Relaxed surfaces of GaPb4In5 (P4/m)

Miller indices refer to the conventional cell with roughly a = 7.6 Å, c = 4.8 Å. A slab's termination, or an adsorbate's site, needn't be the most stable one. Unless it was free, the lattice is the bulk crystal's, which may come from another functional.

A (001) slab (3 Ga, 15 In and 12 Pb atoms), relaxed in r2SCAN with the first 10 atoms held:
30
Lattice="7.351 0 0 0 7.351 0 0 0 27.2531" pbc="T T F"
In 5.177 0.69 12.343
In 0.69 2.174 12.343
In 3.676 3.676 12.343
In 6.661 5.177 12.343
In 2.174 6.661 12.343
Ga 0 0 14.91
Pb 2.767 1.439 14.91
Pb 5.912 2.767 14.91
Pb 1.439 4.584 14.91
Pb 4.584 5.912 14.91
In 5.006 0.827 6.989
In 0.827 2.345 6.989
In 6.524 5.006 6.989
In 2.345 6.524 6.989
In 3.676 3.676 7.418
Ga 0 0 8.629
Pb 2.553 1.371 9.734
Pb 5.98 2.553 9.734
Pb 1.371 4.798 9.734
Pb 4.798 5.98 9.734
In 5.143 0.743 17.52
In 0.743 2.208 17.52
In 6.608 5.143 17.52
In 2.208 6.608 17.52
In 3.676 3.676 17.649
Ga 0 0 19.642
Pb 2.711 1.393 20.021
Pb 5.958 2.711 20.021
Pb 1.393 4.64 20.021
Pb 4.64 5.958 20.021

A (102) slab (5 Ga, 25 In and 20 Pb atoms), relaxed in r2SCAN with the first 18 atoms held:
50
Lattice="7.351 0 0 0 15.5724 0 0 0 26.2362" pbc="T T F"
In 2.174 1.887 11.072
Pb 4.584 8.965 11.319
In 6.661 0.486 11.561
Pb 1.439 7.712 11.757
In 3.676 14.64 12.056
Pb 5.912 5.996 12.356
In 0.69 13.223 12.551
Pb 2.767 4.743 12.793
In 5.177 11.822 13.041
Ga 0 3.384 13.268
In 2.174 10.519 13.495
Pb 4.584 2.025 13.742
In 6.661 9.118 13.985
Pb 1.439 0.772 14.18
In 3.676 7.7 14.479
Pb 5.912 14.628 14.779
In 0.69 6.283 14.974
Pb 2.767 13.375 15.217
In 0.578 11.265 7.49
Pb 6.016 4.138 7.659
In 3.399 12.659 7.714
In 5.012 9.936 7.892
Pb 2.98 2.977 8.183
In 2.25 8.486 8.442
In 6.523 7.094 8.834
Ga 0.059 1.903 8.907
Pb 0.948 14.581 9.144
Pb 4.128 15.534 9.062
In 3.695 5.927 9.574
Ga 7.216 9.614 9.95
Pb 5.833 12.427 9.982
In 0.804 4.676 10.132
Pb 2.216 11.375 10.432
In 5.203 3.161 10.663
Ga 0.087 11.737 15.148
In 5.198 4.984 15.52
In 2.322 3.632 15.751
In 6.802 2.413 16.372
Pb 4.707 10.956 16.428
Pb 1.713 9.169 16.59
Pb 5.976 7.981 16.964
In 4.102 1.256 17.056
In 1.232 15.563 17.444
In 6.877 13.109 17.643
Ga 0.139 5.262 17.688
Pb 3.054 6.162 17.729
In 4.158 14.042 18.166
In 2.111 11.893 18.254
Pb 1.83 2.921 18.746
Pb 5.122 3.868 18.769

A (101) slab (3 Ga, 15 In and 12 Pb atoms), relaxed in r2SCAN with the first 10 atoms held:
30
Lattice="7.351 0 0 0 8.9659 0 0 0 26.2561" pbc="T T F"
In 2.174 3.843 11.419
Pb 5.912 8.146 11.544
In 6.661 2.626 12.268
Pb 2.767 7.058 12.304
In 3.676 1.395 13.128
Ga 0 5.878 13.128
In 0.69 0.164 13.988
Pb 4.584 4.698 13.952
Pb 1.439 3.609 14.712
In 5.177 7.913 14.837
In 1.995 0.684 7.316
Pb 5.808 5.297 7.664
Pb 2.555 3.685 8.147
In 6.667 8.358 8.085
In 3.574 7.324 8.802
Ga 7.215 3.21 9.321
Pb 4.691 1.511 9.411
In 0.778 6.181 9.808
Pb 1.502 0.751 10.518
In 5.035 4.935 10.691
In 2.316 6.821 15.566
Pb 5.849 2.039 15.738
In 6.574 5.574 16.448
Pb 2.66 1.278 16.845
Ga 0.136 8.546 16.935
In 3.777 4.432 17.454
Pb 4.796 8.071 18.109
In 0.685 3.397 18.171
Pb 1.543 6.459 18.592
In 5.356 2.106 18.94
